Relaxed point defects in CaY7Ag2Si6As4 (R3m)

Each is one defect in a periodic cell, named by the atoms that it adds and removes. Nearby atoms may have rearranged, and its site needn't be the most stable one. Unless it was free, the lattice is the bulk crystal's, which may come from another functional.

One Y vacancy (Ag8As16Ca4Si24Y27), relaxed in r2SCAN:
79
Lattice="-8.199 -4.7337 7.5864 0 9.4674 7.5864 -8.199 4.7337 -7.5864" pbc="T T T"
Ca -8.161 4.756 -5.428
As -6.105 5.894 -3.747
Y -6.146 3.541 -2.166
Y -10.249 3.56 -2.164
Y -8.144 7.107 -2.238
Si -14.406 1.147 -0.177
Si -10.222 1.168 -0.155
Si -6.189 1.164 -0.19
Si -2.009 1.152 -0.199
Si -12.296 4.802 -0.177
Si -4.094 4.775 -0.17
Si -10.288 8.263 -0.178
Si -6.105 8.259 -0.188
Si -8.2 11.879 -0.178
Ag -8.197 4.741 -0.098
Ag -12.323 2.381 0.058
Ag -4.088 2.361 0.105
Si -10.284 5.941 0.122
Ag -8.195 9.465 0.069
Si -8.204 2.327 0.172
Si -6.104 5.937 0.178
Y -12.334 0.023 2.197
Ca -8.204 0.003 2.157
Y -4.102 0.015 2.18
Y -6.134 3.541 2.172
Y -10.286 3.57 2.197
Y -2.042 3.556 2.193
Ca -12.299 7.056 2.159
Y -8.195 7.114 2.171
Ca -4.102 7.102 2.16
Y -10.237 10.644 2.173
Y -6.159 10.641 2.171
As -4.102 -2.365 3.795
As -10.273 1.197 3.809
As -6.132 1.192 3.806
As -2.055 1.195 3.803
As -12.257 4.707 3.839
As -8.19 4.736 3.774
As -4.107 4.711 3.813
As -0.021 4.746 3.783
As -10.229 8.302 3.809
As -6.179 8.301 3.814
As -8.205 11.808 3.809
Y -14.326 5.866 5.348
Y -10.241 -1.185 5.418
Y -6.164 -1.175 5.436
Y -12.304 2.37 5.443
Y -8.193 2.361 5.418
Y -10.239 5.919 5.42
Y -6.15 5.928 5.416
Y -2.066 5.927 5.407
Y -12.307 9.463 5.422
Y -4.109 9.462 5.416
Y -4.098 2.365 5.461
Y -8.211 9.474 5.48
Si -10.282 3.526 7.416
Si -6.101 3.531 7.387
Si -8.202 7.145 7.396
Ag -8.187 -0.007 7.548
Ag -12.304 7.095 7.489
Ag -4.097 7.099 7.488
Si -8.205 -2.423 7.693
Si -10.282 1.203 7.742
Si -6.104 1.217 7.693
Ag -8.189 4.727 7.692
Si -4.103 4.688 7.745
Si -14.387 8.303 7.709
Si -2.011 8.31 7.745
Si -12.293 4.685 7.765
Si -10.217 8.309 7.759
Si -6.188 8.307 7.758
Y -8.2 2.358 9.78
Y -10.233 5.908 9.758
Y -6.163 5.912 9.767
As -6.162 3.549 11.389
As -10.233 3.568 11.4
As -12.296 7.092 11.36
As -8.198 7.081 11.393
Y -8.196 4.733 13.048
